Na2LiCoH6 (P-3m1)

The starting structure is a guess, made by putting other elements into another crystal's structure, and relaxing or resizing it with learned potentials.

HSE06: hybrid DFT (our DFT code), gave the structure
r2SCAN: meta-GGA DFT (our DFT code), relaxed for itself
MACE-MPA-0: machine-learned potential, relaxed for itself
r2SCAN+rVV10: meta-GGA DFT (our DFT code), relaxed for itself

Computing times, on virtual CPUs of a shared AMD EPYC server
Method | k-points | One run
HSE06 (our DFT code) | 6×6×5 | 28 s on 2 CPUs
HSE06 (VASP) | 3×3×3 | not given
r2SCAN (our DFT code) | 6×6×5 | 17 s on 1 CPU
r2SCAN+rVV10 (our DFT code) | 6×6×5 | 9.8 s on 1 CPU
TM (VASP) | 6×6×5 | not given
HISS (our DFT code) | 3×3×3 | 17 s on 1 CPU
MACE-MPA-0 | n/a | under 1 s on 1 CPU
PBEsol+DMFT (w2dynamics) | 8×8×8 | not given
One run is the wall time to compute the 10-atom cell from scratch, at fixed geometry with those k-points, plus any analysis of its bands, orbitals and charges, which differs between methods. Semilocal runs correct the energies, forces and stresses of HSE06 (VASP) for a coarse k-mesh, and a single run's time leaves them out. DMFT's k-points and times are for primitive cells, which can have fewer atoms, and one run covers its bands and all the iterations of its loop.

The properties listed below are for a state with no moment on Co.

Trigonal, P-3m1 (No. 164), with a = 5.050 Å, c = 4.748 Å
H 6i (0.1427, 0.2855, 0.308)
Li 1a (0, 0, 0)
Na 2d (2/3, 1/3, 0.348)
Co 1b (0, 0, 1/2)

Property | Method and value
Band gap (eV) | HSE06 gives 4.24, r2SCAN gives 2.35, r2SCAN+rVV10 gives 2.31
Formation energy (eV/atom) | HSE06 gives −0.343, r2SCAN gives −0.349, MACE-MPA-0 gives −0.332, r2SCAN+rVV10 gives −0.348
Volume per atom (Å³) | HSE06 gives 10.49, r2SCAN gives 10.39, MACE-MPA-0 gives 10.54, r2SCAN+rVV10 gives 10.21
Bulk modulus (GPa) | MACE-MPA-0 gives 32
Harmonic-mean electron mass (m_e) | r2SCAN gives 0.715, r2SCAN+rVV10 gives 0.710
Shear modulus (GPa) | MACE-MPA-0 gives 16
Debye temperature from elasticity (K) | MACE-MPA-0 gives 447
Highest TO phonon at Γ (cm⁻¹) | MACE-MPA-0 gives 1782

In HSE06 the gap is nearly direct; the valence edge is mainly Co d. Dynamical mean-field theory (PBEsol+DMFT in w2dynamics; U = 7.3 eV and J = 0.88 eV on Co d) describes the paramagnet at 600 K. Such results depend on U and J, and a gap is typically 0.6 eV off. The paramagnet is an insulator, whose states are 96% Co d just below the gap and 37% just above. It has a gap of about 2.0 eV and no large unscreened d moment.

At 0 K, PBEsol in our DFT code finds no imaginary vibration at the zone centre.